Relaxed crystal structures

Be5P4F10 (P-4m2), relaxed in r2SCAN+rVV10:
{"group": "P-4m2", "cell": {"a": 6.671, "c": 6.177}, "sites": [["Be", "1a", 0, 0, 0], ["Be", "4j", 0.2695, 0, 0.3806], ["F", "4j", 0.1886, 0, 0.1459], ["F", "4i", 0.1882, 0.1882, 0.5], ["F", "2g", 0, 0.5, 0.6209], ["P", "4k", 0.3359, 0.5, 0.1251]]}

Li2Be5P4 (P-42m), relaxed in r2SCAN+rVV10:
{"group": "P-42m", "cell": {"a": 5.192, "c": 5.457}, "sites": [["Be", "1a", 0, 0, 0], ["Be", "1d", 0.5, 0.5, 0], ["Be", "2e", 0.5, 0, 0], ["Be", "1c", 0, 0, 0.5], ["Li", "2f", 0.5, 0, 0.5], ["P", "4n", 0.2432, 0.2432, 0.227]]}

Be2PH (R-3m), relaxed in r2SCAN+rVV10:
{"group": "R-3m", "cell": {"a": 3.492, "c": 13.663}, "sites": [["P", "3a", 0, 0, 0], ["Be", "6c", 0, 0, 0.3968], ["H", "3b", 0, 0, 0.5]]}

Be2PF (R-3m), relaxed in r2SCAN+rVV10:
{"group": "R-3m", "cell": {"a": 3.491, "c": 14.66}, "sites": [["P", "3a", 0, 0, 0], ["Be", "6c", 0, 0, 0.3954], ["F", "3b", 0, 0, 0.5]]}

Be2PH (P21/m), relaxed in r2SCAN+rVV10:
{"group": "P2_1/m", "cell": {"a": 4.714, "b": 3.523, "c": 5.77, "beta": 113.29}, "sites": [["Be", "2e", 0.0133, 0.25, 0.1638], ["Be", "2e", 0.6124, 0.25, 0.375], ["P", "2e", 0.6731, 0.25, 0.7814], ["H", "2e", 0.9047, 0.25, 0.3598]]}

Be2PH (Cmcm), relaxed in r2SCAN+rVV10:
{"group": "Cmcm", "cell": {"a": 3.534, "b": 11.459, "c": 4.693}, "sites": [["P", "4c", 0, 0.3385, 0.25], ["H", "4c", 0, 0.0819, 0.25], ["Be", "8f", 0, 0.1686, 0.4768]]}

Be2PH (Cmcm), relaxed in r2SCAN:
{"group": "Cmcm", "cell": {"a": 3.537, "b": 11.836, "c": 4.701}, "sites": [["P", "4c", 0, 0.3354, 0.25], ["H", "4c", 0, 0.0872, 0.25], ["Be", "8f", 0, 0.1711, 0.4766]]}

Be2PH (Cmcm), relaxed in HSEsol:
{"group": "Cmcm", "cell": {"a": 3.522, "b": 11.628, "c": 4.663}, "sites": [["P", "4c", 0, 0.3367, 0.25], ["H", "4c", 0, 0.0839, 0.25], ["Be", "8f", 0, 0.1704, 0.4767]]}

Be2PH (Pm), relaxed in r2SCAN+rVV10:
{"group": "Pm", "cell": {"a": 4.615, "b": 3.514, "c": 5.784, "beta": 110.37}, "sites": [["Be", "1a", 0, 0, 0], ["Be", "1a", 0.4336, 0, 0.7772], ["Be", "1b", 0.073, 0.5, 0.3141], ["Be", "1b", 0.6128, 0.5, 0.313], ["P", "1a", 0.3749, 0, 0.3869], ["P", "1b", 0.694, 0.5, 0.9686], ["H", "1a", 0.1388, 0, 0.8145], ["H", "1b", 0.9206, 0.5, 0.4949]]}

Be2PH (Pmc21), relaxed in r2SCAN+rVV10:
{"group": "Pmc2_1", "cell": {"a": 3.501, "b": 4.638, "c": 10.955}, "sites": [["Be", "2a", 0, 0.6322, 0.5], ["Be", "2a", 0, 0.1662, 0.3905], ["Be", "2b", 0.5, 0.8963, 0.1525], ["Be", "2b", 0.5, 0.4378, 0.158], ["P", "2a", 0, 0.1649, 0.1917], ["P", "2b", 0.5, 0.3429, 0.4839], ["H", "2a", 0, 0.8563, 0.4115], ["H", "2b", 0.5, 0.6736, 0.2448]]}

Be2PH (P21/c), relaxed in r2SCAN+rVV10:
{"group": "P2_1/c", "cell": {"a": 3.948, "b": 5.755, "c": 7.41, "beta": 91.48}, "sites": [["Be", "4e", 0.0033, 0.1927, 0.0757], ["Be", "4e", 0.2834, 0.1876, 0.3435], ["P", "4e", 0.2361, 0.6342, 0.6924], ["H", "4e", 0.2608, 0.1421, 0.5317]]}
